Relaxed surfaces of GaAlSi2C2N2 (Pm)

Miller indices refer to the conventional cell with roughly a = 5.1 Å, b = 3.1 Å, c = 5.4 Å, beta = 90.2°. A slab's termination, or an adsorbate's site, needn't be the most stable one. Unless it was free, the lattice is the bulk crystal's, which may come from another functional.

A (001) slab (3 Al, 6 C, 3 Ga, 6 N and 6 Si atoms), relaxed in r2SCAN with the first 8 atoms held:
24
Lattice="3.1027 0 0 0 5.032 0 0 0 28.5991" pbc="T T F"
N 1.551 0.693 12.382
Si 1.551 2.501 12.482
C 0 3.027 13.315
Ga 0 5.015 13.428
Al 0 2.529 15.238
C 0 0.544 15.337
Si 1.551 5.018 16.148
N 1.551 3.187 16.217
N 1.551 0.702 7.068
Si 1.551 2.314 7.365
C 0 3.069 7.868
Ga 0 5.026 7.911
C 0 0.552 9.914
Al 0 2.535 9.854
Si 1.551 0.014 10.715
N 1.551 3.202 10.803
N 1.551 0.683 17.81
Si 1.551 2.503 17.903
C 0 3.006 18.734
Ga 0 4.986 18.806
Al 0 2.521 20.729
C 0 0.574 20.817
Si 1.551 4.825 21.273
N 1.551 3.197 21.476

A (011) slab (4 Al, 8 C, 4 Ga, 8 N and 8 Si atoms), relaxed in r2SCAN with the first 16 atoms held:
32
Lattice="5.032 0 0 -0.0133 6.2385 0 0 0 23.021" pbc="T T F"
Si -0.001 1.593 9.725
C 3.027 4.603 9.662
Ga 5.015 4.701 9.718
N 3.201 1.653 9.759
N 0.693 3.022 10.544
Al 2.543 0.032 10.618
Si 2.501 3.109 10.593
C 0.557 0.119 10.668
Si 5.031 0.05 12.417
C 3.027 3.059 12.353
Ga 5.015 3.158 12.41
N 3.201 0.11 12.451
N 0.693 1.479 13.236
Si 2.501 1.566 13.285
Al 2.529 4.728 13.31
C 0.544 4.814 13.359
C 3.055 6.162 6.973
Ga 4.923 0.02 7.095
N 3.279 3.202 7.171
Si 4.92 3.144 7.382
Al 2.584 1.562 7.821
N 0.747 4.571 7.753
Si 2.568 4.686 7.821
C 0.624 1.645 7.962
C 3.091 1.534 15.072
Ga 0.03 1.64 15.242
Si 0.049 4.711 15.18
N 3.218 4.817 15.212
Si 2.378 0.021 15.632
Al 2.424 3.187 15.897
N 0.733 6.173 15.885
C 0.567 3.275 16.08

A (010) slab (8 Al, 16 C, 8 Ga, 16 N and 16 Si atoms), relaxed in r2SCAN:
64
Lattice="5.032 0 0 -0.0267 10.8246 0 0 0 26.3506" pbc="T T F"
N 0.739 9.739 6.9
N 3.253 8.267 7
Si 4.912 8.341 7.275
Si 2.375 9.685 7.272
Ga 0.014 0.182 8.405
Al 2.552 7.077 8.443
C 0.577 1.984 8.519
C 3.043 5.252 8.537
C 0.584 7.27 8.485
C 3.045 10.784 8.478
Ga 4.917 5.391 8.637
Al 2.451 1.845 8.657
N 3.199 8.211 10.019
N 0.692 9.774 10.007
Si 0.02 2.72 10.054
N 3.217 2.788 10.117
N 0.712 4.376 10.101
Si 2.524 4.474 10.061
Si -0.012 8.143 10.074
Si 2.487 9.873 10.071
Ga 0.009 0.024 11.585
Al 2.541 7.203 11.59
C 0.552 7.312 11.592
C 3.022 10.725 11.587
Al 2.542 1.829 11.657
C 0.558 1.929 11.658
C 3.027 5.286 11.665
Ga 5.013 5.396 11.652
Si -0.013 8.137 13.144
N 3.19 8.202 13.13
N 0.682 9.783 13.13
Si 2.489 9.878 13.141
Si 0 2.725 13.206
N 3.203 2.79 13.221
N 0.695 4.371 13.221
Si 2.502 4.465 13.21
Al 2.529 7.241 14.694
C 0.545 7.341 14.693
C 3.013 10.699 14.686
Ga 5 10.809 14.698
Al 2.554 1.791 14.761
C 0.565 1.9 14.759
C 3.036 5.313 14.763
Ga -0.004 5.436 14.766
N 3.204 8.2 16.234
N 0.698 9.789 16.25
Si 0.001 2.73 16.277
N 3.212 2.799 16.332
N 0.706 4.362 16.343
Si 2.501 4.461 16.28
Si 0.006 8.133 16.296
Si 2.51 9.886 16.29
Al 2.437 7.257 17.693
Ga 4.903 10.803 17.713
C 0.564 7.396 17.832
C 3.03 10.665 17.814
Al 2.565 1.665 17.907
C 0.597 1.858 17.865
C 3.059 5.371 17.873
Ga 0.001 5.594 17.945
Si 4.926 2.929 19.075
Si 2.389 4.272 19.078
N 3.266 2.854 19.35
N 0.752 4.326 19.451
